Relaxed surfaces of PaCuO4 (I4/mcm)

Miller indices refer to the conventional cell with roughly a = 5.3 Å, c = 9.8 Å. A slab's termination, or an adsorbate's site, needn't be the most stable one. Unless it was free, the lattice is the bulk crystal's, which may come from another functional.

A (001) slab (6 Cu, 24 O and 6 Pa atoms), relaxed in r2SCAN:
36
Lattice="5.3298 0 0 0 5.3298 0 0 0 30.2081" pbc="T T F"
Cu 2.665 0 8.664
O 1.407 1.258 8.909
O 3.945 1.28 8.878
O 1.385 4.05 8.878
O 3.923 4.071 8.909
Pa 0 0 10.175
Pa 2.665 2.665 10.175
O 0.911 1.754 11.338
O 4.419 3.576 11.338
O 3.587 0.922 11.379
O 1.743 4.407 11.379
Cu 0 2.665 12.645
Cu 2.665 0 12.669
O 3.601 0.936 13.939
O 0.936 1.729 13.918
O 4.394 3.601 13.918
O 1.729 4.394 13.939
Pa 0 0 15.104
Pa 2.665 2.665 15.104
O 1.729 0.936 16.269
O 4.394 1.729 16.291
O 0.936 3.601 16.291
O 3.601 4.394 16.269
Cu 2.665 0 17.539
Cu 0 2.665 17.563
O 1.743 0.922 18.829
O 3.587 4.407 18.829
O 4.419 1.754 18.87
O 0.911 3.576 18.87
Pa 0 0 20.033
Pa 2.665 2.665 20.033
O 1.385 1.28 21.33
O 3.923 1.258 21.299
O 3.945 4.05 21.33
O 1.407 4.071 21.299
Cu 2.665 0 21.544

A (001) slab (6 Cu, 24 O and 6 Pa atoms), relaxed in r2SCAN with the first 12 atoms held:
36
Lattice="5.3298 0 0 0 5.3298 0 0 0 28.9311" pbc="T T F"
Cu 2.665 0 12.653
Cu 0 2.665 12.653
O 3.598 0.933 13.93
O 0.933 1.732 13.93
O 4.396 3.598 13.93
O 1.732 4.396 13.93
Pa 0 0 15.104
Pa 2.665 2.665 15.104
O 1.732 0.933 16.278
O 4.396 1.732 16.278
O 0.933 3.598 16.278
O 3.598 4.396 16.278
Cu 2.665 0 8.453
Cu 0 2.665 8.453
O 1.346 1.319 8.783
O 4.01 1.346 8.783
O 1.319 3.984 8.783
O 3.984 4.01 8.783
Pa 0 0 10.215
Pa 2.665 2.665 10.215
O 3.601 0.936 11.293
O 0.936 1.729 11.293
O 4.394 3.601 11.293
O 1.729 4.394 11.293
Cu 2.665 0 17.573
Cu 0 2.665 17.573
O 1.765 0.9 18.841
O 4.43 1.765 18.841
O 0.9 3.565 18.841
O 3.565 4.43 18.841
Pa 0 0 20.223
Pa 2.665 2.665 20.223
O 3.814 1.149 21.231
O 1.149 1.516 21.231
O 4.181 3.814 21.231
O 1.516 4.181 21.231
